Relaxed surfaces of Bi3NbO7 (C2221)

Miller indices refer to the conventional cell with roughly a = 8.0 Å, b = 11.0 Å, c = 7.7 Å. A slab's termination, or an adsorbate's site, needn't be the most stable one. Unless it was free, the lattice is the bulk crystal's, which may come from another functional.

A (011) slab (18 Bi, 6 Nb and 42 O atoms), relaxed in r2SCAN with the first 22 atoms held:
66
Lattice="7.8794 0 0 0 13.3079 0 0 0 23.4686" pbc="T T F"
O 3.94 9.557 10.512
O 5.203 12.061 10.59
O 2.333 11.992 10.776
O 3.94 2.154 11.034
O 0 8.83 11.018
O 1.607 5.674 11.257
O 6.616 5.872 11.257
Bi 2.064 7.823 11.641
Bi 5.816 1.055 11.72
Bi 3.555 4.477 11.734
Nb 7.827 4.477 11.734
Bi 5.816 7.898 11.749
Bi 0.385 11.131 11.734
Nb 3.992 11.131 11.734
Bi 2.064 1.131 11.828
O 6.616 3.081 12.211
O 1.607 3.279 12.211
O 3.94 6.8 12.435
O 0 0.123 12.45
O 2.333 10.269 12.693
O 5.203 10.201 12.879
O 3.94 12.705 12.957
O 0.029 0.63 7.581
O 6.342 3.107 7.699
O 1.425 3.313 7.771
Bi 2.314 5.458 7.894
O 5.729 10.069 7.981
O 2.92 10.458 8.095
O 3.271 7.615 8.201
O 3.885 0.24 8.368
Nb 0.007 2.296 8.418
O 0.492 6.389 8.52
Bi 6.022 12.453 8.523
Nb 4.098 9.192 8.625
Bi 1.917 12.623 8.651
Bi 4.344 2.315 8.763
Bi 7.599 9.086 8.772
Bi 6.481 5.58 8.941
O 5.911 7.808 9.201
O 3.593 4.755 9.401
O 7.745 11.294 9.402
O 6.22 1.284 9.581
O 1.292 1.215 9.856
O 7.599 3.846 9.909
O 7.599 5.108 13.559
O 1.292 7.739 13.613
O 6.22 7.67 13.888
O 3.593 4.198 14.068
O 7.745 10.967 14.067
O 5.911 1.146 14.267
Bi 6.481 3.374 14.527
Bi 4.344 6.638 14.706
Bi 7.599 13.176 14.696
Bi 1.917 9.639 14.818
Nb 4.098 13.07 14.844
O 0.492 2.565 14.949
Bi 6.022 9.808 14.946
Nb 0.007 6.658 15.051
O 3.885 8.714 15.1
O 3.271 1.339 15.267
O 2.92 11.803 15.373
O 5.729 12.193 15.487
Bi 2.314 3.496 15.575
O 1.425 5.641 15.698
O 6.342 5.847 15.77
O 0.029 8.324 15.887

A (011) slab (18 Bi, 6 Nb and 42 O atoms), relaxed in r2SCAN with the first 37 atoms held:
66
Lattice="7.8794 0 0 0 13.3079 0 0 0 23.4686" pbc="T T F"
O 0.029 0.63 6.331
O 6.342 3.107 6.449
O 1.425 3.313 6.521
Bi 2.314 5.458 6.644
O 5.729 10.069 6.731
O 2.92 10.458 6.845
O 3.271 7.615 6.951
O 3.885 0.24 7.118
Nb 0.007 2.296 7.168
O 0.492 6.389 7.27
Bi 6.022 12.453 7.273
Nb 4.098 9.192 7.375
Bi 1.917 12.623 7.401
Bi 4.344 2.315 7.513
Bi 7.599 9.086 7.522
Bi 6.481 5.58 7.691
O 5.911 7.808 7.951
O 3.593 4.755 8.151
O 7.745 11.294 8.152
O 6.22 1.284 8.331
O 1.292 1.215 8.606
O 7.599 3.846 8.659
O 3.94 9.557 9.262
O 5.203 12.061 9.34
O 2.333 11.992 9.526
O 3.94 2.154 9.784
O 0 8.83 9.768
O 1.607 5.674 10.007
O 6.616 5.872 10.007
Bi 2.064 7.823 10.391
Bi 5.816 1.055 10.47
Bi 3.555 4.477 10.484
Nb 7.827 4.477 10.484
Bi 5.816 7.898 10.499
Bi 0.385 11.131 10.484
Nb 3.992 11.131 10.484
Bi 2.064 1.131 10.578
O 1.56 3.271 10.71
O 6.55 3.067 11.132
O 3.966 6.774 11.311
O 2.358 10.262 11.427
O 0.065 13.293 11.365
O 4.014 12.821 11.647
O 5.207 10.264 11.656
O 7.652 5.09 12.312
O 1.296 7.757 12.343
O 6.258 7.667 12.63
O 3.546 4.076 12.752
O 7.795 10.879 12.853
O 5.968 1.114 13.081
Bi 6.525 3.308 13.328
Bi 4.38 6.621 13.502
Bi 7.642 13.107 13.527
O 0.572 2.512 13.634
Bi 1.925 9.62 13.57
Nb 4.144 13.073 13.565
Bi 6.056 9.774 13.718
Nb 0.057 6.645 13.799
O 3.917 8.659 13.875
O 2.929 11.814 14.027
O 3.335 1.323 14.074
O 5.737 12.131 14.224
Bi 2.347 3.459 14.332
O 1.488 5.635 14.428
O 6.412 5.873 14.554
O 0.099 8.32 14.637

A (011) slab with H added as an adsorbate (18 Bi, 1 H, 6 Nb and 42 O atoms, net moment 0.6 μB), relaxed in r2SCAN with the first 37 atoms held:
67
Lattice="7.8794 0 0 0 13.3079 0 0 0 23.4686" pbc="T T F"
O 0.029 0.63 6.331
O 6.342 3.107 6.449
O 1.425 3.313 6.521
Bi 2.314 5.458 6.644
O 5.729 10.069 6.731
O 2.92 10.458 6.845
O 3.271 7.615 6.951
O 3.885 0.24 7.118
Nb 0.007 2.296 7.168
O 0.492 6.389 7.27
Bi 6.022 12.453 7.273
Nb 4.098 9.192 7.375
Bi 1.917 12.623 7.401
Bi 4.344 2.315 7.513
Bi 7.599 9.086 7.522
Bi 6.481 5.58 7.691
O 5.911 7.808 7.951
O 3.593 4.755 8.151
O 7.745 11.294 8.152
O 6.22 1.284 8.331
O 1.292 1.215 8.606
O 7.599 3.846 8.659
O 3.94 9.557 9.262
O 5.203 12.061 9.34
O 2.333 11.992 9.526
O 3.94 2.154 9.784
O 0 8.83 9.768
O 1.607 5.674 10.007
O 6.616 5.872 10.007
Bi 2.064 7.823 10.391
Bi 5.816 1.055 10.47
Bi 3.555 4.477 10.484
Nb 7.827 4.477 10.484
Bi 5.816 7.898 10.499
Bi 0.385 11.131 10.484
Nb 3.992 11.131 10.484
Bi 2.064 1.131 10.578
O 1.57 3.277 10.738
O 6.555 3.067 11.156
O 0.052 13.295 11.388
O 3.842 6.739 11.475
O 2.345 10.31 11.487
O 5.188 10.194 11.665
O 4.037 12.81 11.695
O 1.235 7.889 12.304
O 7.635 5.089 12.376
O 6.419 7.676 12.628
O 3.628 3.955 12.788
O 7.746 10.87 12.877
O 5.912 1.075 13.114
Bi 6.532 3.304 13.344
Bi 7.612 13.085 13.531
O 0.569 2.406 13.579
Bi 3.992 6.503 13.587
Nb 0.217 6.77 13.617
Bi 1.957 9.784 13.589
Nb 4.179 13.07 13.583
Bi 6.003 9.664 13.655
O 3.819 8.623 13.823
O 2.925 11.797 14.028
O 1.94 6.007 14.09
O 3.317 1.311 14.185
Bi 2.381 3.265 14.29
O 5.686 12.104 14.267
O 7.003 5.51 14.838
O 0.05 8.155 14.769
H 6.901 5.809 15.746

A (011) slab with H added as an adsorbate (18 Bi, 1 H, 6 Nb and 42 O atoms, net moment 0.3 μB), relaxed in r2SCAN with the first 37 atoms held:
67
Lattice="7.8794 0 0 0 13.3079 0 0 0 23.4686" pbc="T T F"
O 0.029 0.63 6.331
O 6.342 3.107 6.449
O 1.425 3.313 6.521
Bi 2.314 5.458 6.644
O 5.729 10.069 6.731
O 2.92 10.458 6.845
O 3.271 7.615 6.951
O 3.885 0.24 7.118
Nb 0.007 2.296 7.168
O 0.492 6.389 7.27
Bi 6.022 12.453 7.273
Nb 4.098 9.192 7.375
Bi 1.917 12.623 7.401
Bi 4.344 2.315 7.513
Bi 7.599 9.086 7.522
Bi 6.481 5.58 7.691
O 5.911 7.808 7.951
O 3.593 4.755 8.151
O 7.745 11.294 8.152
O 6.22 1.284 8.331
O 1.292 1.215 8.606
O 7.599 3.846 8.659
O 3.94 9.557 9.262
O 5.203 12.061 9.34
O 2.333 11.992 9.526
O 3.94 2.154 9.784
O 0 8.83 9.768
O 1.607 5.674 10.007
O 6.616 5.872 10.007
Bi 2.064 7.823 10.391
Bi 5.816 1.055 10.47
Bi 3.555 4.477 10.484
Nb 7.827 4.477 10.484
Bi 5.816 7.898 10.499
Bi 0.385 11.131 10.484
Nb 3.992 11.131 10.484
Bi 2.064 1.131 10.578
O 1.603 3.28 10.741
O 6.659 3.074 11.198
O 2.307 10.263 11.41
O 0.063 0.076 11.514
O 3.824 6.689 11.524
O 5.183 10.115 11.644
O 4.003 12.657 11.689
O 7.738 5.188 12.346
O 1.221 7.951 12.324
O 6.365 7.687 12.745
O 4.931 1.508 12.764
H 4.434 2.381 12.824
O 3.624 3.806 12.964
O 7.688 10.893 12.962
Bi 6.748 3.665 13.5
Bi 1.844 9.656 13.537
Bi 4.006 6.482 13.625
O 2.091 12.433 13.621
Bi 0.042 12.95 13.57
Nb 3.835 13.295 13.604
Bi 5.878 9.619 13.664
O 0.628 2.556 13.81
Nb 0.18 6.765 13.817
O 3.789 8.584 13.864
O 1.943 6.078 14.171
O 5.044 12.225 14.361
Bi 2.424 3.348 14.603
O 3.214 1.378 14.748
O 0.17 8.377 14.732
O 7.064 5.543 14.798

A (011) slab (18 Bi, 6 Nb and 42 O atoms), relaxed in r2SCAN with the first 37 atoms held:
66
Lattice="7.8794 0 0 0 13.3079 0 0 0 23.4686" pbc="T T F"
O 0.029 0.63 6.331
O 6.342 3.107 6.449
O 1.425 3.313 6.521
Bi 2.314 5.458 6.644
O 5.729 10.069 6.731
O 2.92 10.458 6.845
O 3.271 7.615 6.951
O 3.885 0.24 7.118
Nb 0.007 2.296 7.168
O 0.492 6.389 7.27
Bi 6.022 12.453 7.273
Nb 4.098 9.192 7.375
Bi 1.917 12.623 7.401
Bi 4.344 2.315 7.513
Bi 7.599 9.086 7.522
Bi 6.481 5.58 7.691
O 5.911 7.808 7.951
O 3.593 4.755 8.151
O 7.745 11.294 8.152
O 6.22 1.284 8.331
O 1.292 1.215 8.606
O 7.599 3.846 8.659
O 3.94 9.557 9.262
O 5.203 12.061 9.34
O 2.333 11.992 9.526
O 3.94 2.154 9.784
O 0 8.83 9.768
O 1.607 5.674 10.007
O 6.616 5.872 10.007
Bi 2.064 7.823 10.391
Bi 5.816 1.055 10.47
Bi 3.555 4.477 10.484
Nb 7.827 4.477 10.484
Bi 5.816 7.898 10.499
Bi 0.385 11.131 10.484
Nb 3.992 11.131 10.484
Bi 2.064 1.131 10.578
O 1.571 3.273 10.707
O 6.565 3.082 11.14
O 3.864 6.74 11.418
O 0.065 13.29 11.355
O 2.359 10.339 11.451
O 5.203 10.191 11.603
O 4.064 12.809 11.674
O 7.7 5.113 12.318
O 1.294 7.91 12.295
O 6.399 7.668 12.601
O 3.566 4.003 12.758
O 7.723 10.881 12.842
O 5.971 1.135 13.075
Bi 6.576 3.342 13.346
Bi 7.606 13.079 13.525
O 0.605 2.463 13.586
Bi 3.948 6.505 13.571
Bi 1.899 9.669 13.566
Nb 4.166 13.085 13.588
Bi 6.068 9.609 13.676
Nb 0.106 6.678 13.765
O 3.81 8.593 13.825
O 2.889 11.896 14.027
O 3.363 1.379 14.147
O 1.897 6.009 14.166
Bi 2.398 3.301 14.321
O 5.692 12.164 14.274
O 0.033 8.366 14.623
O 6.94 5.627 14.77

A (011) slab (18 Bi, 6 Nb and 42 O atoms), relaxed in HSE06+D4 with the first 37 atoms held:
66
Lattice="7.8794 0 0 0 13.3079 0 0 0 23.4686" pbc="T T F"
O 0.029 0.63 6.331
O 6.342 3.107 6.449
O 1.425 3.313 6.521
Bi 2.314 5.458 6.644
O 5.729 10.069 6.731
O 2.92 10.458 6.845
O 3.271 7.615 6.951
O 3.885 0.24 7.118
Nb 0.007 2.296 7.168
O 0.492 6.389 7.27
Bi 6.022 12.453 7.273
Nb 4.098 9.192 7.375
Bi 1.917 12.623 7.401
Bi 4.344 2.315 7.513
Bi 7.599 9.086 7.522
Bi 6.481 5.58 7.691
O 5.911 7.808 7.951
O 3.593 4.755 8.151
O 7.745 11.294 8.152
O 6.22 1.284 8.331
O 1.292 1.215 8.606
O 7.599 3.846 8.659
O 3.94 9.557 9.262
O 5.203 12.061 9.34
O 2.333 11.992 9.526
O 3.94 2.154 9.784
O 0 8.83 9.768
O 1.607 5.674 10.007
O 6.616 5.872 10.007
Bi 2.064 7.823 10.391
Bi 5.816 1.055 10.47
Bi 3.555 4.477 10.484
Nb 7.827 4.477 10.484
Bi 5.816 7.898 10.499
Bi 0.385 11.131 10.484
Nb 3.992 11.131 10.484
Bi 2.064 1.131 10.578
O 1.563 3.27 10.697
O 6.575 3.083 11.127
O 0.059 13.277 11.332
O 3.857 6.743 11.408
O 2.366 10.352 11.44
O 5.19 10.196 11.585
O 4.069 12.802 11.661
O 7.71 5.114 12.296
O 1.305 7.93 12.279
O 6.421 7.69 12.565
O 3.555 4.005 12.722
O 7.706 10.877 12.811
O 5.994 1.145 13.042
Bi 6.597 3.32 13.304
O 0.616 2.465 13.547
Bi 3.918 6.508 13.543
Bi 1.917 9.656 13.533
Bi 7.599 13.068 13.483
Bi 6.093 9.607 13.633
Nb 4.168 13.082 13.558
Nb 0.106 6.691 13.728
O 3.793 8.579 13.795
O 2.901 11.929 14.022
O 3.38 1.39 14.068
O 1.887 6.027 14.117
O 5.697 12.182 14.227
Bi 2.409 3.28 14.264
O 0.047 8.383 14.569
O 6.94 5.681 14.734

A (011) slab with H added as an adsorbate (18 Bi, 1 H, 6 Nb and 42 O atoms), relaxed in HSE06+D4 with the first 37 atoms held:
67
Lattice="7.8794 0 0 0 13.3079 0 0 0 23.4686" pbc="T T F"
O 0.029 0.63 6.331
O 6.342 3.107 6.449
O 1.425 3.313 6.521
Bi 2.314 5.458 6.644
O 5.729 10.069 6.731
O 2.92 10.458 6.845
O 3.271 7.615 6.951
O 3.885 0.24 7.118
Nb 0.007 2.296 7.168
O 0.492 6.389 7.27
Bi 6.022 12.453 7.273
Nb 4.098 9.192 7.375
Bi 1.917 12.623 7.401
Bi 4.344 2.315 7.513
Bi 7.599 9.086 7.522
Bi 6.481 5.58 7.691
O 5.911 7.808 7.951
O 3.593 4.755 8.151
O 7.745 11.294 8.152
O 6.22 1.284 8.331
O 1.292 1.215 8.606
O 7.599 3.846 8.659
O 3.94 9.557 9.262
O 5.203 12.061 9.34
O 2.333 11.992 9.526
O 3.94 2.154 9.784
O 0 8.83 9.768
O 1.607 5.674 10.007
O 6.616 5.872 10.007
Bi 2.064 7.823 10.391
Bi 5.816 1.055 10.47
Bi 3.555 4.477 10.484
Nb 7.827 4.477 10.484
Bi 5.816 7.898 10.499
Bi 0.385 11.131 10.484
Nb 3.992 11.131 10.484
Bi 2.064 1.131 10.578
O 1.554 3.275 10.73
O 6.569 3.063 11.135
O 0.043 13.296 11.355
O 3.831 6.733 11.468
O 2.363 10.329 11.473
O 5.179 10.212 11.643
O 4.031 12.786 11.67
O 7.642 5.088 12.345
O 1.243 7.907 12.292
O 6.442 7.708 12.6
O 3.618 3.935 12.759
O 7.724 10.878 12.839
O 5.896 1.071 13.059
Bi 6.535 3.313 13.301
Nb 4.178 13.056 13.549
Bi 7.588 13.099 13.481
O 0.551 2.404 13.551
Bi 3.954 6.509 13.563
Nb 0.211 6.789 13.591
Bi 6.024 9.673 13.606
Bi 1.983 9.778 13.551
O 3.809 8.626 13.783
O 1.917 6.017 14.042
O 2.939 11.794 13.991
O 3.312 1.29 14.122
Bi 2.382 3.229 14.235
O 5.678 12.121 14.233
O 0.067 8.152 14.739
O 6.958 5.549 14.769
H 6.823 5.838 15.673
